Relaxed point defects in Ge3N4 (P31c)

Each is one defect in a periodic cell, named by the atoms that it adds and removes. Nearby atoms may have rearranged, and its site needn't be the most stable one. Unless it was free, the lattice is the bulk crystal's, which may come from another functional.

C in place of one N atom (CGe36N47, charge +1), loosely relaxed in r2SCAN:
84
Lattice="4.1073 -7.114 5.9397 -8.2146 0 5.9397 -4.1073 -7.114 -5.9397" pbc="T T T"
C -4.106 -7.114 -3.441
N -2.656 -9.466 -2.658
N -6.867 -7.192 -2.66
N -2.793 -4.682 -2.659
N -4.106 -7.114 -1.899
N -5.337 -9.881 -1.386
N -1.095 -6.796 -1.388
N -5.888 -4.665 -1.387
N -1.761 -11.82 -1.337
Ge -3.744 -8.991 -1.279
N -9.355 -6.794 -1.339
Ge -5.912 -6.49 -1.279
Ge -2.662 -5.861 -1.279
N -1.204 -2.729 -1.337
Ge -1.419 -10.572 -0.034
Ge -6.536 -10.175 -0.006
Ge -8.444 -7.713 -0.034
Ge -0.241 -7.689 -0.007
Ge -5.542 -3.48 -0.007
Ge -2.455 -3.058 -0.034
N -2.791 -9.333 0.229
N -6.685 -7.143 0.229
N -2.839 -4.867 0.23
N -4.106 -7.114 1.525
N -1.251 -11.418 1.604
N -5.894 -9.561 1.618
N -9.26 -7.436 1.604
N -1.092 -7.44 1.617
N -5.332 -4.343 1.617
N -1.81 -2.489 1.605
Ge -2.709 -8.298 1.754
Ge -5.83 -7.732 1.754
Ge -3.779 -5.312 1.753
Ge 0.315 -12.357 1.858
Ge -10.857 -8.321 1.858
Ge -1.776 -0.664 1.858
N -4.139 -11.852 2.577
N 0.012 -4.773 2.578
N -8.193 -4.717 2.578
Ge -2.476 -11.152 2.941
Ge -8.417 -6.506 2.941
Ge -1.426 -3.683 2.942
Ge -4.434 -13.629 2.966
Ge -5.557 -10.745 2.987
Ge -0.236 -6.555 2.987
Ge 1.699 -4.141 2.967
Ge -6.526 -4.042 2.987
Ge -9.584 -3.572 2.967
N -2.845 -9.367 3.227
N -6.687 -7.079 3.227
N -2.788 -4.893 3.229
N -6.916 -11.966 3.284
N 1.502 -7.12 3.283
N -6.904 -2.254 3.283
N -5.349 -9.876 4.6
N -1.094 -6.812 4.598
N -5.877 -4.656 4.6
N -4.106 -7.114 4.713
Ge -6.836 -13.017 4.807
Ge -3.788 -8.922 4.752
Ge -5.831 -6.485 4.752
Ge 2.371 -6.527 4.807
Ge -2.699 -5.935 4.752
Ge -7.852 -1.798 4.806
N -8.205 -9.472 5.538
N -0.015 -9.486 5.539
N -4.098 -2.386 5.54
Ge -6.548 -10.158 5.966
Ge -0.249 -7.707 5.965
Ge -5.522 -3.477 5.966
N -2.814 -9.4 6.221
N -6.731 -7.09 6.221
N -2.77 -4.854 6.223
N -6.914 -11.95 6.284
N 1.486 -7.128 6.284
N -6.89 -2.264 6.284
N -5.849 -9.518 7.547
N -1.151 -7.422 7.546
N -5.318 -4.403 7.546
Ge -2.734 -8.327 7.724
Ge -5.842 -7.695 7.724
Ge -3.742 -5.32 7.724
N -4.106 -7.114 7.803
N -4.106 -7.114 10.984

C in place of one N atom (CGe72N95, charge -1), relaxed in r2SCAN:
168
Lattice="0 14.228 0 12.3219 7.114 0 -4.1073 7.114 -11.8793" pbc="T T T"
N -2.78 9.417 -11.598
N 1.304 11.948 -11.607
N -2.628 14.24 -11.607
N 5.558 14.228 -11.598
N 1.325 16.499 -11.606
N -2.776 19.045 -11.599
N 5.422 19.083 -11.616
N 1.492 21.335 -11.616
N 5.409 23.611 -11.615
N 2.878 9.868 -10.27
N -1.759 11.801 -10.274
N 2.982 13.921 -10.276
N -1.223 16.966 -10.274
N 7.017 17.075 -10.254
N 2.339 18.902 -10.271
N -1.044 20.959 -10.255
N 7.106 21.032 -10.271
N 6.351 25.997 -10.255
Ge 1.386 13.028 -10.113
Ge -1.733 13.629 -10.112
Ge 6.495 13.614 -10.099
N 0 14.229 -10.095
C 8.215 14.229 -10.069
Ge 0.348 16.031 -10.112
Ge 8.542 16.026 -10.098
Ge 5.498 20.147 -10.113
Ge -2.715 20.161 -10.099
Ge 2.376 20.737 -10.112
N 4.107 21.344 -10.093
Ge 4.448 23.147 -10.112
N -0.002 9.488 -9.302
N 4.108 16.598 -9.303
N 8.217 23.716 -9.302
Ge -0.245 7.694 -8.926
Ge 1.668 10.162 -8.915
Ge -1.422 10.607 -8.911
Ge 3.848 14.809 -8.912
Ge -2.426 17.272 -8.911
Ge 5.783 17.285 -8.926
Ge 2.689 17.707 -8.915
Ge 7.966 21.933 -8.916
Ge 6.785 24.824 -8.925
N -2.809 9.45 -8.617
N 1.318 11.955 -8.636
N -2.629 14.225 -8.635
N 5.543 14.186 -8.618
N 1.311 16.509 -8.634
N -2.735 19.051 -8.618
N 5.408 19.075 -8.637
N 1.492 21.351 -8.636
N 5.422 23.606 -8.635
N -1.11 7.442 -7.307
N 2.339 9.558 -7.298
N -1.219 11.491 -7.294
N 7 11.47 -7.307
N 2.982 14.542 -7.294
N -1.762 16.654 -7.294
N 6.432 16.661 -7.307
N 2.875 18.591 -7.299
N 7.108 21.652 -7.299
Ge 8.57 12.43 -7.164
Ge 6.479 14.82 -7.164
Ge 9.595 15.437 -7.163
Ge 2.376 7.725 -7.14
Ge 0.349 12.429 -7.137
N 0 14.229 -7.129
Ge -1.734 14.827 -7.136
Ge 1.385 15.432 -7.136
Ge 4.444 19.54 -7.14
N 4.107 21.344 -7.113
Ge 5.502 22.537 -7.14
N 8.215 14.229 -7.04
N 4.112 11.86 -6.329
N -0.004 18.973 -6.329
N 8.216 18.966 -6.329
Ge -0.258 6.534 -5.956
Ge 5.788 11.186 -5.955
Ge 6.792 17.853 -5.955
Ge 2.69 10.753 -5.944
Ge 3.858 13.649 -5.945
Ge -1.427 17.86 -5.944
Ge 1.665 18.296 -5.944
Ge 9.891 18.292 -5.945
Ge 7.967 20.751 -5.945
N 1.477 7.117 -5.669
N 5.426 9.392 -5.668
N 9.522 11.948 -5.67
N 1.316 11.954 -5.662
N 5.585 14.237 -5.669
N 1.315 16.506 -5.66
N 9.538 16.502 -5.669
N 5.421 19.064 -5.67
N 9.693 21.341 -5.661
N -1.225 2.754 -4.324
N -1.112 6.8 -4.335
N 2.881 9.867 -4.332
N 6.444 11.793 -4.334
N 2.997 13.914 -4.325
N 6.99 16.98 -4.334
N 2.338 18.905 -4.333
N 10.55 18.906 -4.325
N 7.103 21.029 -4.334
Ge 2.373 6.51 -4.174
N 4.108 7.115 -4.156
Ge 4.451 8.921 -4.174
Ge 1.39 13.031 -4.163
Ge 9.601 13.028 -4.179
Ge 6.481 13.629 -4.179
N 0 14.229 -4.18
Ge 0.343 16.032 -4.162
Ge 8.562 16.031 -4.179
Ge 5.499 20.143 -4.175
Ge 10.59 20.739 -4.162
N 8.215 14.229 -4.124
N 0.001 9.488 -3.362
N 8.216 9.484 -3.362
N 4.105 16.6 -3.362
Ge -0.252 7.702 -2.982
Ge 7.967 7.697 -2.975
Ge 1.673 10.166 -2.975
Ge 9.889 10.159 -2.967
Ge 6.796 10.597 -2.981
Ge 3.852 14.813 -2.967
Ge 5.779 17.274 -2.981
Ge 2.683 17.71 -2.975
Ge 10.902 17.715 -2.967
N 1.477 7.112 -2.701
N 5.42 9.395 -2.7
N 1.308 11.952 -2.691
N 9.532 11.953 -2.701
N 5.585 14.226 -2.701
N 1.318 16.502 -2.69
N 9.526 16.509 -2.7
N 5.424 19.066 -2.702
N 9.696 21.348 -2.69
N 2.881 4.378 -1.371
N 7.091 7.421 -1.371
N 2.349 9.546 -1.37
N 10.552 9.553 -1.35
N 6.994 11.473 -1.363
N 2.996 14.543 -1.35
N 11.213 14.55 -1.364
N 6.438 16.665 -1.363
N 11.096 18.591 -1.351
N 0 14.229 -1.252
Ge 4.452 5.313 -1.207
N 4.107 7.115 -1.188
Ge 2.374 7.718 -1.206
Ge 10.587 7.713 -1.174
Ge 5.496 8.315 -1.206
Ge 0.35 12.428 -1.175
Ge 8.558 12.429 -1.209
N 8.215 14.229 -1.188
Ge 6.483 14.832 -1.209
Ge 1.385 15.432 -1.174
Ge 9.602 15.427 -1.209
N 0.006 4.758 -0.418
N 4.118 11.845 -0.417
N 8.2 18.969 -0.417
Ge 1.675 4.078 -0.01
Ge 7.954 6.527 -0.01
Ge 2.694 10.74 -0.009
Ge 10.907 10.764 -0.007
Ge 5.784 11.177 -0.009
Ge 3.868 13.629 -0.008
Ge 12.073 13.649 -0.009
Ge 6.788 17.861 -0.009
Ge 9.87 18.293 -0.007

C in place of one N atom (CGe72N95, atomic moments summing to 0.6 μB), relaxed in r2SCAN:
168
Lattice="0 14.228 0 12.3219 7.114 0 -4.1073 7.114 -11.8793" pbc="T T T"
N -2.772 9.417 -11.597
N 1.303 11.948 -11.607
N -2.627 14.239 -11.607
N 5.553 14.232 -11.597
N 1.324 16.497 -11.606
N -2.779 19.036 -11.598
N 5.418 19.084 -11.62
N 1.495 21.337 -11.619
N 5.41 23.606 -11.619
N 2.88 9.869 -10.272
N -1.762 11.804 -10.274
N 2.98 13.916 -10.275
N -1.219 16.966 -10.273
N 7.002 17.062 -10.265
N 2.336 18.902 -10.273
N -1.048 20.977 -10.267
N 7.106 21.028 -10.273
N 6.367 25.989 -10.266
Ge 1.382 13.025 -10.111
Ge -1.733 13.634 -10.11
Ge 6.434 13.595 -10.1
N 0 14.229 -10.088
C 8.214 14.229 -10.08
Ge 0.352 16.027 -10.11
Ge 8.557 16.087 -10.1
Ge -2.669 20.117 -10.1
Ge 5.498 20.148 -10.116
Ge 2.378 20.735 -10.116
N 4.107 21.343 -10.104
Ge 4.446 23.144 -10.115
N 0.003 9.489 -9.308
N 4.104 16.601 -9.308
N 8.216 23.71 -9.307
Ge -0.235 7.698 -8.927
Ge 1.674 10.164 -8.914
Ge -1.407 10.613 -8.916
Ge 3.834 14.817 -8.916
Ge -2.427 17.255 -8.916
Ge 5.772 17.291 -8.926
Ge 2.684 17.711 -8.914
Ge 7.965 21.925 -8.915
Ge 6.784 24.81 -8.926
N -2.798 9.447 -8.619
N 1.315 11.954 -8.632
N -2.627 14.227 -8.632
N 5.54 14.196 -8.62
N 1.312 16.505 -8.631
N -2.743 19.042 -8.62
N 5.407 19.076 -8.64
N 1.494 21.349 -8.639
N 5.419 23.603 -8.638
N -1.107 7.435 -7.313
N 2.337 9.558 -7.298
N -1.218 11.486 -7.296
N 6.993 11.47 -7.313
N 8.215 14.228 -7.251
N 2.985 14.545 -7.295
N -1.767 16.655 -7.295
N 6.436 16.666 -7.313
N 2.876 18.589 -7.298
N 7.108 21.653 -7.298
Ge 8.565 12.414 -7.163
Ge 6.468 14.832 -7.163
Ge 9.611 15.439 -7.162
Ge 2.378 7.725 -7.141
Ge 0.349 12.428 -7.132
N 0 14.229 -7.105
Ge -1.734 14.826 -7.131
Ge 1.385 15.431 -7.131
Ge 4.443 19.541 -7.14
N 4.107 21.343 -7.119
Ge 5.501 22.534 -7.14
N 4.11 11.857 -6.334
N -0.002 18.972 -6.334
N 8.214 18.967 -6.334
Ge -0.251 6.532 -5.956
Ge 5.783 11.18 -5.955
Ge 3.86 13.644 -5.952
Ge -1.424 17.863 -5.951
Ge 6.79 17.858 -5.955
Ge 9.887 18.292 -5.951
Ge 2.688 10.752 -5.944
Ge 1.667 18.294 -5.944
Ge 7.968 20.752 -5.944
N 1.479 7.115 -5.67
N 5.424 9.389 -5.67
N 1.315 11.955 -5.656
N 9.524 11.959 -5.676
N 5.594 14.229 -5.676
N 1.312 16.504 -5.655
N 9.526 16.497 -5.675
N 5.42 19.066 -5.671
N 9.696 21.34 -5.655
N -1.228 2.758 -4.33
N -1.11 6.805 -4.339
N 2.882 9.872 -4.33
N 6.448 11.787 -4.338
N 3.002 13.913 -4.332
N 6.984 16.979 -4.338
N 2.332 18.902 -4.33
N 10.548 18.9 -4.331
N 7.108 21.026 -4.331
Ge 2.374 6.508 -4.174
N 4.107 7.115 -4.157
Ge 4.449 8.919 -4.174
Ge 1.396 13.033 -4.161
Ge 9.609 13.031 -4.18
Ge 6.481 13.62 -4.18
N 8.215 14.229 -4.206
Ge 0.338 16.036 -4.16
Ge 8.555 16.035 -4.18
Ge 5.499 20.145 -4.175
Ge 10.589 20.731 -4.16
N 0 14.229 -4.106
N 0.003 9.489 -3.364
N 8.216 9.481 -3.364
N 4.103 16.6 -3.364
Ge -0.247 7.701 -2.983
Ge 7.968 7.696 -2.975
Ge 1.673 10.166 -2.974
Ge 9.885 10.161 -2.976
Ge 6.793 10.592 -2.983
Ge 3.857 14.815 -2.976
Ge 5.776 17.278 -2.983
Ge 2.681 17.709 -2.974
Ge 10.902 17.709 -2.976
N 1.48 7.111 -2.701
N 5.418 9.392 -2.7
N 1.309 11.959 -2.685
N 9.529 11.955 -2.707
N 5.588 14.226 -2.706
N 1.31 16.499 -2.683
N 9.526 16.505 -2.705
N 5.423 19.068 -2.702
N 9.702 21.343 -2.684
N 2.882 4.372 -1.369
N 7.095 7.425 -1.369
N 2.344 9.546 -1.368
N 10.553 9.556 -1.357
N 6.991 11.472 -1.368
N 2.998 14.539 -1.358
N 11.214 14.547 -1.368
N 6.438 16.667 -1.367
N 11.092 18.591 -1.358
Ge 4.452 5.313 -1.207
N 4.107 7.115 -1.185
Ge 2.375 7.716 -1.207
Ge 10.578 7.723 -1.174
Ge 5.495 8.314 -1.207
Ge 0.344 12.414 -1.175
Ge 8.554 12.427 -1.214
N 8.214 14.229 -1.217
Ge 6.484 14.835 -1.214
Ge 1.4 15.434 -1.174
Ge 9.605 15.423 -1.213
N 0 14.229 -1.064
N 0.006 4.758 -0.416
N 4.118 11.844 -0.415
N 8.199 18.967 -0.415
Ge 1.677 4.089 -0.011
Ge 7.943 6.522 -0.012
Ge 2.702 10.731 -0.011
Ge 10.901 10.772 -0.017
Ge 5.787 11.174 -0.01
Ge 3.878 13.629 -0.018
Ge 12.074 13.652 -0.011
Ge 6.783 17.859 -0.01
Ge 9.865 18.282 -0.017

Ga in place of one Ge atom (GaGe35N48, charge -1), relaxed in r2SCAN:
84
Lattice="4.1073 -7.114 5.9397 -8.2146 0 5.9397 -4.1073 -7.114 -5.9397" pbc="T T T"
N -4.109 -7.116 -4.16
N -2.793 -9.388 -2.706
N -6.735 -7.121 -2.697
N -2.794 -4.85 -2.695
N -1.733 -11.792 -1.373
N -5.35 -9.851 -1.376
N -9.327 -6.802 -1.368
N -1.106 -6.795 -1.356
N -5.871 -4.691 -1.355
N -1.227 -2.761 -1.359
Ge -3.753 -8.937 -1.188
N -4.104 -7.129 -1.198
Ge -5.834 -6.521 -1.198
Ge -2.718 -5.927 -1.19
Ge -1.443 -10.585 -0.003
Ge -6.543 -10.163 -0.013
Ge -8.469 -7.704 -0.013
Ge -0.245 -7.693 0.012
Ge -5.538 -3.473 -0.015
Ge -2.448 -3.051 -0.01
N -2.824 -9.439 0.266
N -6.748 -7.113 0.268
N -2.809 -4.837 0.272
N -1.229 -11.48 1.61
N -5.912 -9.549 1.613
N -9.326 -7.432 1.605
N -1.076 -7.409 1.602
N -5.323 -4.307 1.617
N -1.778 -2.439 1.601
Ge 0.336 -12.424 1.769
Ge -10.934 -8.315 1.768
Ga -2.717 -8.308 1.783
Ge -5.839 -7.708 1.765
N -4.146 -7.086 1.795
Ge -3.788 -5.318 1.77
Ge -1.735 -0.607 1.767
N -4.101 -11.855 2.57
N -8.218 -4.743 2.566
N 0.009 -4.732 2.581
Ge -0.238 -6.532 2.937
Ge -4.353 -13.637 2.96
Ge -2.431 -11.158 2.976
Ge -5.52 -10.739 2.961
Ge -8.47 -6.531 2.967
Ge -6.547 -4.061 2.957
Ge 1.681 -4.062 2.966
Ge -9.643 -3.638 2.962
Ge -1.425 -3.635 2.959
N -6.892 -11.955 3.237
N -6.749 -7.126 3.243
N 1.497 -7.107 3.24
N -2.803 -4.83 3.239
N -2.759 -9.4 3.297
N -6.902 -2.272 3.253
N -5.338 -9.872 4.585
N -1.085 -6.767 4.575
N -5.89 -4.682 4.573
Ge -6.822 -13.026 4.738
Ge -3.756 -8.933 4.737
Ge -5.83 -6.519 4.723
Ge 2.382 -6.503 4.735
Ge -2.71 -5.92 4.722
Ge -7.877 -1.804 4.743
N -4.097 -7.121 4.771
N -8.222 -9.484 5.538
N -0.006 -9.478 5.524
N -4.113 -2.375 5.53
Ge -6.556 -10.158 5.931
Ge -0.248 -7.691 5.922
Ge -5.53 -3.487 5.926
N -6.891 -11.957 6.218
N -2.811 -9.398 6.235
N -6.71 -7.128 6.197
N 1.484 -7.112 6.208
N -2.793 -4.843 6.202
N -6.902 -2.28 6.211
N -1.099 -7.438 7.548
N -5.327 -4.359 7.544
N -5.888 -9.554 7.552
Ge -2.71 -8.314 7.715
Ge -5.834 -7.719 7.704
N -4.098 -7.114 7.741
Ge -3.758 -5.31 7.703
N -4.102 -7.115 10.707

Pd in place of one Ge atom (Ge35N48Pd, charge -2), loosely relaxed in r2SCAN:
84
Lattice="4.1073 -7.114 5.9397 -8.2146 0 5.9397 -4.1073 -7.114 -5.9397" pbc="T T T"
N -4.109 -7.133 -4.143
N -2.73 -9.347 -2.663
N -6.734 -7.167 -2.694
N -2.789 -4.847 -2.691
N -1.622 -11.799 -1.385
N -5.358 -9.782 -1.376
N -9.343 -6.842 -1.367
N -1.098 -6.793 -1.409
N -5.9 -4.697 -1.38
N -1.21 -2.762 -1.358
N -4.089 -7.126 -1.166
Ge -5.825 -6.538 -1.206
Ge -2.701 -5.93 -1.18
Ge -3.717 -8.939 -1.116
Ge -1.478 -10.594 0.026
Ge -6.532 -10.167 -0.015
Ge -8.45 -7.718 -0.017
Ge -0.243 -7.646 -0.013
Ge -5.524 -3.486 -0.042
Ge -2.452 -3.045 -0.029
N -2.861 -4.806 0.239
N -2.888 -9.548 0.343
N -6.738 -7.097 0.272
N -1.112 -6.992 1.424
N -1.237 -11.523 1.623
N -5.983 -9.548 1.621
N -9.329 -7.422 1.579
N -5.299 -4.255 1.611
N -1.784 -2.437 1.584
Ge 0.338 -12.444 1.783
Ge -10.923 -8.32 1.777
Ge -5.786 -7.716 1.759
Ge -3.776 -5.313 1.773
Ge -1.737 -0.608 1.754
N -4.14 -7.044 1.942
Pd -2.412 -8.304 2.143
N -4.137 -12.001 2.489
N -8.209 -4.736 2.544
N 0.062 -4.645 2.678
Ge -2.511 -11.263 2.926
Ge -8.457 -6.53 2.931
Ge -0.209 -6.446 2.897
Ge -6.537 -4.057 2.943
Ge -4.375 -13.732 2.957
Ge -5.361 -10.674 2.952
Ge 1.752 -4.016 2.998
Ge -9.634 -3.639 2.964
Ge -1.413 -3.591 2.979
N -6.821 -11.929 3.224
N -3.395 -9.652 3.163
N -6.751 -7.133 3.226
N 1.501 -7.097 3.219
N -2.788 -4.791 3.238
N -6.907 -2.273 3.239
N -1.107 -6.83 4.505
N -5.449 -9.877 4.647
N -5.888 -4.677 4.562
Ge -6.814 -12.998 4.716
Ge -5.827 -6.516 4.693
Ge 2.404 -6.505 4.715
Ge -2.716 -5.934 4.684
Ge -7.858 -1.803 4.744
Ge -3.876 -8.953 4.786
N -4.105 -7.124 4.847
N -0.005 -9.481 5.453
N -4.107 -2.386 5.506
N -8.269 -9.46 5.648
Ge -0.244 -7.703 5.878
Ge -5.518 -3.494 5.926
Ge -6.62 -10.166 5.983
N -6.899 -11.973 6.235
N -2.797 -9.401 6.186
N -6.69 -7.126 6.175
N 1.486 -7.117 6.181
N -2.768 -4.856 6.174
N -6.904 -2.3 6.223
N -1.083 -7.524 7.52
N -5.297 -4.362 7.544
N -5.881 -9.543 7.569
Ge -2.718 -8.333 7.688
Ge -5.816 -7.701 7.685
Ge -3.699 -5.292 7.712
N -4.077 -7.103 7.765
N -4.083 -7.117 10.719

Pd in place of one Ge atom (Ge35N48Pd, atomic moments summing to 1.7 μB), loosely relaxed in r2SCAN:
84
Lattice="4.1073 -7.114 5.9397 -8.2146 0 5.9397 -4.1073 -7.114 -5.9397" pbc="T T T"
N -4.12 -7.155 -4.145
N -2.793 -9.421 -2.716
N -6.771 -7.15 -2.662
N -2.811 -4.83 -2.706
N -1.757 -11.898 -1.484
N -1.103 -6.701 -1.364
N -1.231 -2.782 -1.355
N -5.298 -9.89 -1.344
N -9.358 -6.716 -1.301
N -5.91 -4.702 -1.319
Ge -3.693 -8.97 -1.178
N -4.099 -7.15 -1.183
Ge -5.84 -6.542 -1.184
Ge -2.744 -5.909 -1.198
Pd -1.069 -10.668 0.041
Ge -6.54 -10.153 -0.014
Ge -8.481 -7.684 0.008
Ge -0.264 -7.586 -0.004
Ge -5.534 -3.496 0.013
Ge -2.448 -3.051 0.006
N -2.65 -9.391 0.255
N -6.743 -7.116 0.295
N -2.821 -4.841 0.275
N -5.884 -9.554 1.611
N -9.361 -7.393 1.608
N -1.107 -7.422 1.619
N -5.334 -4.379 1.621
N -1.779 -2.45 1.62
N -1.392 -11.727 1.688
Ge 0.275 -12.471 1.834
Ge -10.94 -8.338 1.771
Ge -2.691 -8.347 1.753
Ge -5.836 -7.724 1.78
N -4.096 -7.14 1.796
Ge -3.763 -5.328 1.782
Ge -1.761 -0.616 1.789
N -0.017 -4.768 2.538
N -8.228 -4.733 2.526
N -4.154 -11.868 2.586
Ge -6.555 -4.066 2.949
Ge 1.659 -4.094 2.934
Ge -4.388 -13.642 2.997
Ge -2.502 -11.203 3.021
Ge -5.559 -10.757 2.956
Ge -8.466 -6.514 2.954
Ge -0.258 -6.541 2.984
Ge -9.647 -3.631 2.958
Ge -1.412 -3.643 2.971
N -6.946 -11.936 3.239
N -6.739 -7.112 3.25
N -6.91 -2.279 3.245
N -2.756 -9.393 3.255
N 1.426 -7.238 3.266
N -2.8 -4.836 3.254
N -5.271 -9.913 4.577
N -1.123 -6.807 4.597
N -5.886 -4.667 4.559
Ge -6.911 -13.009 4.73
Ge -3.734 -8.908 4.737
Ge 2.344 -6.564 4.723
Ge -5.839 -6.492 4.741
Ge -2.719 -5.91 4.748
Ge -7.88 -1.826 4.746
N -4.111 -7.113 4.765
N -8.103 -9.286 5.32
N -4.106 -2.348 5.528
N -0.014 -9.494 5.557
Ge -6.515 -10.074 5.894
Ge -5.522 -3.473 5.907
Ge -0.267 -7.709 5.954
N -7.277 -11.8 6.125
N -2.793 -9.388 6.225
N 1.468 -7.15 6.219
N -6.732 -7.038 6.239
N -2.805 -4.829 6.214
N -6.895 -2.282 6.205
N -5.893 -9.546 7.538
N -5.348 -4.359 7.507
N -1.124 -7.434 7.575
Ge -2.733 -8.309 7.719
Ge -5.856 -7.706 7.714
N -4.121 -7.109 7.741
Ge -3.793 -5.301 7.699
N -4.127 -7.149 10.711

Pd in place of one Ge atom (Ge35N48Pd, charge +2), loosely relaxed in r2SCAN:
84
Lattice="4.1073 -7.114 5.9397 -8.2146 0 5.9397 -4.1073 -7.114 -5.9397" pbc="T T T"
N -4.124 -7.142 -4.147
N -2.757 -9.397 -2.708
N -6.744 -7.107 -2.683
N -2.78 -4.838 -2.711
N -1.811 -11.857 -1.418
N -5.308 -9.879 -1.354
N -1.11 -6.756 -1.382
N -5.861 -4.695 -1.352
N -1.232 -2.743 -1.358
N -9.325 -6.702 -1.311
Ge -3.713 -8.965 -1.2
N -4.092 -7.153 -1.186
Ge -5.832 -6.539 -1.183
Ge -2.736 -5.919 -1.201
Pd -1.105 -10.724 -0.018
Ge -6.54 -10.15 -0.015
Ge -8.471 -7.679 0.006
Ge -0.275 -7.525 0.028
Ge -5.517 -3.483 0.003
Ge -2.44 -3.054 -0.002
N -2.654 -9.43 0.243
N -6.738 -7.103 0.292
N -2.796 -4.846 0.265
N -5.858 -9.551 1.595
N -1.112 -7.413 1.638
N -9.375 -7.347 1.586
N -5.327 -4.389 1.601
N -1.777 -2.448 1.612
N -1.288 -11.539 1.689
Ge 0.335 -12.481 1.824
Ge -2.691 -8.35 1.762
Ge -10.928 -8.323 1.762
Ge -5.83 -7.725 1.77
N -4.086 -7.148 1.774
Ge -3.755 -5.333 1.765
Ge -1.756 -0.626 1.788
N -8.207 -4.732 2.547
N -4.142 -11.865 2.558
N -0.028 -4.752 2.555
Ge -5.554 -10.751 2.938
Ge -8.451 -6.515 2.943
Ge -6.528 -4.063 2.948
Ge 1.633 -4.064 2.901
Ge -4.372 -13.645 2.981
Ge -2.522 -11.18 3.038
Ge -0.269 -6.523 3.004
Ge -9.615 -3.63 2.98
Ge -1.441 -3.635 2.971
N -6.951 -11.917 3.238
N 1.464 -7.133 3.247
N -2.804 -4.844 3.244
N -6.886 -2.279 3.247
N -2.764 -9.383 3.261
N -6.743 -7.152 3.252
N -5.285 -9.905 4.57
N -1.122 -6.802 4.604
N -5.885 -4.673 4.569
Ge -6.872 -13.025 4.698
Ge -3.736 -8.897 4.746
Ge 2.384 -6.599 4.74
Ge -5.833 -6.497 4.72
Ge -2.723 -5.907 4.744
Ge -7.855 -1.836 4.745
N -4.11 -7.11 4.76
N 0.002 -9.481 5.549
N -4.108 -2.348 5.549
N -8.135 -9.333 5.557
Ge -6.454 -10.112 5.928
Ge -5.519 -3.48 5.919
Ge -0.259 -7.699 5.954
N -7.302 -11.811 6.087
N -2.796 -9.4 6.223
N -6.72 -7.097 6.212
N 1.474 -7.099 6.231
N -2.808 -4.824 6.206
N -6.898 -2.294 6.221
N -5.35 -4.385 7.524
N -5.889 -9.548 7.565
N -1.116 -7.43 7.569
Ge -2.716 -8.318 7.716
Ge -5.832 -7.704 7.713
N -4.104 -7.115 7.74
Ge -3.777 -5.311 7.688
N -4.096 -7.149 10.708

Pd in place of one Ge atom (Ge35N48Pd, charge -4), loosely relaxed in r2SCAN:
84
Lattice="4.1073 -7.114 5.9397 -8.2146 0 5.9397 -4.1073 -7.114 -5.9397" pbc="T T T"
N -4.098 -7.149 -4.171
N -2.76 -9.427 -2.697
N -6.76 -7.196 -2.694
N -2.787 -4.88 -2.712
N -1.636 -11.811 -1.429
N -5.381 -9.818 -1.403
N -9.347 -6.813 -1.384
N -5.717 -4.88 -1.365
N -1.233 -2.76 -1.374
N -4.074 -7.224 -1.27
N -1.126 -6.809 -1.345
Ge -5.81 -6.661 -1.174
Ge -2.753 -5.955 -1.18
Ge -3.704 -9.021 -1.124
Ge -1.477 -10.607 0.008
Ge -6.572 -10.154 -0.044
Ge -8.509 -7.723 -0.022
Ge -2.459 -3.046 -0.016
Ge -0.327 -7.713 0.09
N -2.892 -9.575 0.349
N -6.8 -7.161 0.272
N -2.782 -4.827 0.256
N -1.234 -11.654 1.523
N -5.365 -4.155 1.487
N -6.049 -9.555 1.614
N -9.35 -7.45 1.606
N -1.163 -7.404 1.637
N -4.249 -6.984 1.629
N -1.722 -2.442 1.572
Ge 0.375 -12.466 1.73
Ge -3.885 -5.243 1.704
Ge -10.946 -8.357 1.781
Ge -5.854 -7.717 1.782
Ge -1.734 -0.61 1.759
Pd -3.005 -8.382 2.482
N -8.241 -4.757 2.538
N -4.048 -11.834 2.605
N 0.005 -4.733 2.592
Ge -5.472 -10.693 2.943
Ge -0.269 -6.556 2.914
Ge -6.559 -4.028 2.854
Ge -1.437 -3.64 2.949
Ge -4.348 -13.62 2.961
Ge -2.303 -11.282 2.986
Ge -8.493 -6.545 2.981
Ge 1.689 -4.095 2.952
Ge -9.654 -3.645 2.95
N -6.842 -11.957 3.188
N 1.486 -7.115 3.244
N -2.872 -4.777 3.203
N -6.926 -2.252 3.225
N -6.786 -7.157 3.267
N -2.092 -9.695 3.78
N -5.986 -4.651 4.521
N -5.332 -9.866 4.582
Ge -3.743 -8.835 4.568
N -1.054 -6.644 4.609
Ge -6.83 -13.01 4.699
Ge -5.896 -6.482 4.74
Ge 2.385 -6.508 4.725
Ge -2.757 -5.915 4.66
Ge -7.882 -1.804 4.723
N -4.183 -7.006 4.994
N -4.152 -2.384 5.472
Ge -1.532 -10.448 5.631
N -8.244 -9.498 5.573
N 0.023 -9.418 5.572
Ge -6.556 -10.149 5.915
Ge -0.255 -7.643 5.921
Ge -5.557 -3.498 5.881
N -6.835 -11.968 6.201
N -2.907 -9.312 6.205
N -6.768 -7.122 6.209
N 1.486 -7.08 6.215
N -2.795 -4.827 6.162
N -6.916 -2.29 6.199
N -1.126 -7.379 7.541
N -5.336 -4.37 7.499
N -5.912 -9.548 7.555
Ge -2.737 -8.285 7.683
Ge -5.848 -7.703 7.693
Ge -3.745 -5.296 7.666
N -4.12 -7.082 7.847
N -4.097 -7.116 10.743
